Relaxed crystal structures

Sc3GaC (Pm-3m), relaxed in r2SCAN:
{"group": "Pm-3m", "cell": {"a": 4.467}, "sites": [["Sc", "3c", 0, 0.5, 0.5], ["Ga", "1a", 0, 0, 0], ["C", "1b", 0.5, 0.5, 0.5]]}

Tc3AlC (Pm-3m), relaxed in r2SCAN:
{"group": "Pm-3m", "cell": {"a": 4.043}, "sites": [["Tc", "3c", 0, 0.5, 0.5], ["Al", "1a", 0, 0, 0], ["C", "1b", 0.5, 0.5, 0.5]]}

TaTc3C (Pm-3m), relaxed in r2SCAN:
{"group": "Pm-3m", "cell": {"a": 4.067}, "sites": [["Tc", "3c", 0, 0.5, 0.5], ["Ta", "1a", 0, 0, 0], ["C", "1b", 0.5, 0.5, 0.5]]}

ScCo3C (Pm-3m), relaxed in r2SCAN:
{"group": "Pm-3m", "cell": {"a": 3.832}, "sites": [["Co", "3c", 0, 0.5, 0.5], ["Sc", "1a", 0, 0, 0], ["C", "1b", 0.5, 0.5, 0.5]]}

ScTc3C (Pm-3m), relaxed in r2SCAN:
{"group": "Pm-3m", "cell": {"a": 4.124}, "sites": [["Tc", "3c", 0, 0.5, 0.5], ["Sc", "1a", 0, 0, 0], ["C", "1b", 0.5, 0.5, 0.5]]}

UTc3C (Pm-3m), relaxed in r2SCAN:
{"group": "Pm-3m", "cell": {"a": 4.151}, "sites": [["Tc", "3c", 0, 0.5, 0.5], ["U", "1a", 0, 0, 0], ["C", "1b", 0.5, 0.5, 0.5]]}

UCo3C (Pm-3m), relaxed in r2SCAN:
{"group": "Pm-3m", "cell": {"a": 3.963}, "sites": [["Co", "3c", 0, 0.5, 0.5], ["U", "1a", 0, 0, 0], ["C", "1b", 0.5, 0.5, 0.5]]}

PaTc3C (Pm-3m), relaxed in r2SCAN:
{"group": "Pm-3m", "cell": {"a": 4.182}, "sites": [["Tc", "3c", 0, 0.5, 0.5], ["Pa", "1a", 0, 0, 0], ["C", "1b", 0.5, 0.5, 0.5]]}
